Relaxed point defects in YZrRu2 (P4/mmm)

Each is one defect in a periodic cell, named by the atoms that it adds and removes. Nearby atoms may have rearranged, and its site needn't be the most stable one. Unless it was free, the lattice is the bulk crystal's, which may come from another functional.

Cr in place of one Y atom (CrRu24Y11Zr12, net moment 2.4 μB), relaxed in r2SCAN:
48
Lattice="6.6161 -3.3081 -6.7243 6.6161 3.3081 6.7243 3.3081 -6.6161 6.7243" pbc="T T T"
Zr 6.62 -3.305 -3.43
Ru 8.279 -4.977 -1.835
Ru 8.288 -1.652 -1.833
Ru 4.953 -1.647 -1.833
Y 9.931 -6.703 0.005
Y 6.625 -6.62 0.003
Y 3.31 -3.298 0
Y 6.622 -3.305 -0.026
Y 9.932 -3.333 -0.006
Y 10.01 -0.006 0
Ru 8.319 -8.316 1.77
Ru 11.541 -8.309 1.772
Ru 4.971 -4.954 1.838
Ru 8.277 -4.971 1.813
Ru 11.583 -4.957 1.814
Ru 8.287 -1.653 1.81
Ru 1.614 -1.604 1.769
Ru 4.957 -1.648 1.812
Ru 11.626 -1.61 1.769
Zr 6.614 -6.61 3.376
Zr 9.929 -6.621 3.359
Zr 13.245 -6.608 3.375
Zr 3.317 -3.313 3.375
Zr 6.625 -3.297 3.361
Zr 9.926 -3.313 3.367
Zr 13.234 -3.297 3.353
Zr 3.306 -0.003 3.353
Zr 6.621 0.011 3.369
Zr 9.936 -0.001 3.352
Ru 8.263 -4.957 4.918
Ru 11.593 -4.962 4.916
Ru 4.967 -1.653 4.914
Ru 11.58 -1.656 4.89
Ru 8.274 -1.639 4.915
Ru 4.925 -5 4.959
Ru 14.937 -5.006 4.96
Ru 5.01 1.699 4.956
Ru 8.232 1.705 4.958
Cr 3.313 -6.613 6.726
Y 6.539 -6.604 6.728
Y 9.929 -6.613 6.726
Y 6.619 -3.277 6.734
Y 6.62 0.092 6.723
Y 9.929 -3.305 6.754
Ru 8.262 -4.958 8.561
Ru 11.597 -4.964 8.561
Ru 8.272 -1.633 8.562
Zr 9.93 -3.305 10.158

Cr in place of one Zr atom (CrRu24Y12Zr11, net moment 2.1 μB), relaxed in r2SCAN:
48
Lattice="6.6161 -3.3081 -6.7243 6.6161 3.3081 6.7243 3.3081 -6.6161 6.7243" pbc="T T T"
Y 6.616 -3.307 -6.652
Cr 6.616 -3.308 -3.362
Ru 8.25 -4.943 -1.836
Ru 4.981 -1.676 -1.834
Ru 8.252 -1.671 -1.833
Y 6.616 -3.309 -0.072
Y 6.615 -6.611 -0.006
Y 9.925 -6.621 0.006
Y 3.313 -3.309 -0.007
Y 9.919 -3.311 -0.005
Y 3.303 0.001 0.007
Y 6.616 -0.006 0
Y 9.929 0.003 0.005
Ru 8.29 -8.289 1.836
Ru 11.56 -8.286 1.837
Ru 4.964 -4.959 1.808
Ru 8.268 -4.97 1.806
Ru 11.578 -4.961 1.814
Ru 4.956 -1.655 1.807
Ru 8.277 -1.658 1.807
Ru 1.635 -1.632 1.834
Ru 11.596 -1.637 1.833
Zr 6.617 -3.308 3.34
Zr 9.926 -6.672 3.364
Zr 6.619 -6.621 3.363
Zr 13.23 -6.601 3.365
Zr 3.305 -3.303 3.361
Zr 9.927 -3.323 3.359
Zr 13.231 -3.252 3.36
Zr 3.256 0.005 3.364
Zr 6.616 0 3.362
Zr 9.977 -0.005 3.36
Ru 4.96 -4.965 4.916
Ru 8.27 -4.975 4.908
Ru 11.579 -4.963 4.91
Ru 14.888 -4.954 4.918
Ru 4.953 -1.653 4.906
Ru 8.28 -1.656 4.905
Ru 11.596 -1.638 4.888
Ru 4.955 1.658 4.918
Ru 8.277 1.655 4.917
Y 6.617 -3.304 6.719
Y 9.924 -3.312 6.73
Y 6.617 0.006 6.724
Ru 8.26 -4.96 8.544
Ru 11.587 -4.963 8.542
Ru 8.27 -1.641 8.541
Zr 9.923 -3.308 10.108

Cr in place of one Ru atom (CrRu23Y12Zr12, net moment 3.6 μB), relaxed in r2SCAN:
48
Lattice="6.6161 -3.3081 -6.7243 6.6161 3.3081 6.7243 3.3081 -6.6161 6.7243" pbc="T T T"
Zr 6.583 -3.341 -3.327
Ru 8.274 -1.652 -1.879
Ru 8.273 -4.967 -1.806
Ru 4.961 -1.654 -1.806
Y 6.619 -6.614 0.004
Y 9.905 -6.587 -0.027
Y 3.31 -3.309 0.004
Y 6.623 -3.303 0.006
Y 9.928 -3.298 0.01
Y 3.336 -0.024 -0.028
Y 6.626 0.001 0.009
Y 9.925 0.004 0.009
Ru 8.31 -8.266 1.817
Cr 11.584 -8.267 1.812
Ru 4.968 -4.959 1.813
Ru 8.271 -4.953 1.813
Ru 11.583 -4.993 1.817
Ru 4.972 -1.655 1.814
Ru 11.579 -1.656 1.815
Ru 1.659 -1.614 1.819
Ru 8.275 -1.649 1.818
Zr 6.614 -6.612 3.357
Zr 9.893 -6.573 3.398
Zr 13.275 -6.576 3.398
Zr 3.315 -3.315 3.355
Zr 6.62 -3.306 3.356
Zr 9.929 -3.297 3.364
Zr 13.236 -3.305 3.362
Zr 3.351 -0.037 3.397
Zr 6.628 0.002 3.365
Zr 9.923 0.006 3.364
Ru 4.967 -4.96 4.921
Ru 8.277 -4.959 4.913
Ru 11.583 -4.951 4.92
Ru 14.89 -4.96 4.914
Ru 4.968 -1.65 4.914
Ru 8.277 -1.65 4.914
Ru 11.582 -1.651 4.918
Ru 4.973 1.653 4.919
Ru 8.275 1.653 4.911
Y 6.647 -3.281 6.697
Y 9.932 -3.309 6.729
Y 6.622 0.004 6.733
Y 6.598 3.286 6.696
Ru 8.241 -4.96 8.542
Ru 11.584 -4.959 8.538
Ru 8.28 -1.645 8.539
Zr 9.938 -3.308 10.081
